Relaxed point defects in Mg2Ga2Te2S3 (P-3m1)

Each is one defect in a periodic cell, named by the atoms that it adds and removes. Nearby atoms may have rearranged, and its site needn't be the most stable one. Unless it was free, the lattice is the bulk crystal's, which may come from another functional.

One interstitial H atom (Ga14HMg14S21Te14, atomic moments summing to 0.7 μB), loosely relaxed in r2SCAN+rVV10:
64
Lattice="7.8778 6.8224 0 -1.9695 10.2336 0 0 0 16.0082" pbc="T T T"
S 5.957 10.208 -0.001
Mg 6.004 5.689 1.449
Mg 1.996 12.485 1.431
Mg 0.079 2.25 1.457
Mg 2.028 5.623 1.46
Mg 0.074 9.003 1.462
Mg 3.986 9.064 1.465
Mg 5.94 12.465 1.469
S 0.018 4.525 2.74
S 4.043 4.532 2.655
S 2.036 7.893 2.72
S 5.97 7.956 2.7
S 0.056 11.277 2.656
S 3.955 11.348 2.714
S 5.957 14.748 2.688
H 2.071 3.314 4.332
Ga 3.477 4.246 4.752
Ga 0.03 11.856 4.777
Ga -0.022 4.548 4.942
Ga 5.877 7.864 4.885
Ga 1.927 8.001 4.907
Ga 3.981 11.377 4.898
Ga 5.899 14.861 4.877
Te 5.831 5.587 6.161
Te 3.958 9.076 6.2
Te -0.005 9.217 6.15
Te 5.917 12.566 6.21
Te -0.063 2.233 6.269
Te 1.953 5.707 6.277
Te 2.111 12.434 6.394
Te 0.035 4.524 9.796
Te 3.98 4.515 9.793
Te 2.012 7.939 9.795
Te 5.945 7.928 9.789
Te 0.035 11.344 9.799
Te 3.987 11.338 9.814
Te 5.95 14.755 9.784
Ga 0.025 2.252 11.094
Ga 2.004 5.663 11.091
Ga 5.945 5.658 11.091
Ga 0.03 9.07 11.096
Ga 3.979 9.066 11.106
Ga 2 12.481 11.101
Ga 5.945 12.495 11.102
S 0.044 2.247 13.283
S 2.022 5.659 13.281
S 5.959 5.655 13.28
S 0.052 9.063 13.286
S 3.994 9.068 13.293
S 2.015 12.479 13.291
S 5.962 12.482 13.291
Mg 0.051 4.519 14.523
Mg 3.993 4.525 14.521
Mg 2.026 7.927 14.526
Mg 5.961 7.928 14.527
Mg 0.042 11.336 14.518
Mg 3.992 11.344 14.529
Mg 5.957 14.751 14.524
S 1.996 3.388 15.978
S 0.055 6.782 16.003
S 3.993 6.793 15.997
S -1.923 10.201 15.982
S 2.02 10.193 15.997
S 3.985 13.608 15.989

One S vacancy (Ga14Mg14S20Te14), relaxed in HSE06+D3(BJ):
62
Lattice="-7.7854 -6.7424 0 9.7318 -3.3712 0 0 0 15.6212" pbc="T T T"
S -3.855 -6.759 0.006
S 5.806 -3.395 0.006
S 1.942 -3.33 0.006
Mg 1.946 -7.866 1.398
Mg -3.86 -4.509 1.443
Mg -0.005 -4.459 1.443
Mg 7.757 -4.517 1.443
Mg -1.949 -7.886 1.463
Mg 3.877 -4.483 1.463
Mg 1.965 -1.116 1.463
S 0.008 -9.001 2.64
S -5.834 -5.606 2.64
S 1.933 -5.62 2.64
S -1.914 -5.633 2.657
S 5.811 -5.639 2.657
S -0.004 -2.213 2.657
S 3.893 -2.247 2.695
Ga 0.005 -8.992 4.827
Ga -5.84 -5.614 4.827
Ga -1.936 -5.624 4.848
Ga 1.943 -5.622 4.827
Ga 5.829 -5.625 4.848
Ga 0 -2.235 4.848
Ga 3.893 -2.247 4.882
Te 1.946 -7.866 6.129
Te -3.894 -4.505 6.141
Te 0.01 -4.491 6.141
Te 7.777 -4.489 6.141
Te -1.926 -7.87 6.155
Te 3.879 -4.51 6.155
Te 1.94 -1.104 6.155
Te 3.893 -2.247 9.439
Te -1.962 -5.624 9.459
Te 5.843 -5.603 9.459
Te 0.012 -2.259 9.459
Te 0.165 -8.901 9.602
Te 1.941 -5.806 9.602
Te -5.998 -5.52 9.602
Ga -1.912 -7.904 10.713
Ga -3.928 -4.51 10.718
Ga 0.031 -4.518 10.718
Ga 3.843 -4.505 10.713
Ga 7.79 -4.457 10.718
Ga 1.962 -1.075 10.713
Ga 1.946 -7.866 11.569
S -1.933 -7.868 12.915
S -3.909 -4.494 12.919
S 0.008 -4.509 12.919
S 3.884 -4.506 12.915
S 7.794 -4.481 12.919
S 1.941 -1.111 12.915
Mg -1.944 -5.614 14.108
Mg 5.841 -5.623 14.108
Mg -0.005 -2.247 14.108
Mg 3.893 -2.247 14.105
Mg -0.114 -9.054 14.237
Mg -5.726 -5.685 14.237
Mg 1.948 -5.487 14.237
S 1.948 -10.044 15.517
S 0.059 -6.779 15.517
S 3.832 -6.776 15.517
S -1.946 -3.371 15.607
